Relaxed structures: P42/mnm SnO2(100) on Fd-3m Ge(110)

3 cells of SnO2(100) on 2 of Ge(110), with [01-1] along [001]; the film is strained by +1.9% and −2.8% in the plane and +0.9% along its normal. The learned potential PET-MAD placed the film on the substrate, for up to three pairs of terminations. DFT then relaxed up to 6 Å on each side of the interface, with the rest of the substrate held and the rest of the film rigid, and the same atoms of each slab alone.

The strained slab of P42/mnm SnO2(100) alone (48 O and 24 Sn atoms), relaxed in r2SCAN+rVV10:
72
Lattice="0 5.658 0 -8.0016 0 0 0 0 32" pbc="T T F"
O -7.792 0.579 6.584
O -2.458 2.465 6.584
O -5.125 4.351 6.584
Sn -6.104 0.138 7.593
Sn -0.77 2.024 7.593
Sn -3.437 3.91 7.593
O -4.138 0.091 8.45
O -6.805 1.977 8.45
O -1.47 3.863 8.45
O -1.51 0.977 9.145
O -4.177 2.863 9.146
O -6.844 4.749 9.146
Sn -3.397 1.137 10.019
Sn -6.065 3.023 10.019
Sn -0.73 4.909 10.019
O -5.262 1.329 10.918
O -7.929 3.215 10.918
O -2.595 5.101 10.918
O -7.927 0.389 11.503
O -2.593 2.275 11.503
O -5.26 4.161 11.502
Sn -6.067 0.19 12.405
Sn -0.733 2.076 12.405
Sn -3.4 3.962 12.405
O -6.882 1.869 13.328
O -1.548 3.756 13.328
O -4.215 5.641 13.328
O -1.547 0.926 13.88
O -4.214 2.812 13.88
O -6.881 4.698 13.88
Sn -3.399 1.132 14.803
Sn -6.066 3.018 14.803
Sn -0.732 4.904 14.803
O -5.252 1.338 15.723
O -7.919 3.224 15.723
O -2.584 5.11 15.723
O -7.921 0.394 16.279
O -2.586 2.28 16.279
O -5.253 4.166 16.279
Sn -6.067 0.19 17.198
Sn -0.733 2.076 17.198
Sn -3.4 3.962 17.198
O -6.882 1.869 18.121
O -1.548 3.756 18.121
O -4.215 5.641 18.121
O -1.547 0.926 18.672
O -4.214 2.812 18.672
O -6.881 4.698 18.672
Sn -3.399 1.132 19.595
Sn -6.066 3.018 19.595
Sn -0.732 4.904 19.595
O -5.259 1.332 20.497
O -7.926 3.218 20.497
O -2.591 5.104 20.497
O -7.928 0.387 21.086
O -2.593 2.272 21.086
O -5.261 4.159 21.086
Sn -6.062 0.195 21.985
Sn -0.728 2.081 21.985
Sn -3.395 3.967 21.985
O -4.176 0.033 22.857
O -6.843 1.919 22.857
O -1.509 3.805 22.857
O -1.466 1.032 23.555
O -4.133 2.918 23.555
O -6.801 4.804 23.555
Sn -3.431 1.082 24.413
Sn -6.099 2.968 24.413
Sn -0.764 4.854 24.413
O -5.113 1.532 25.426
O -7.78 3.418 25.426
O -2.446 5.304 25.426
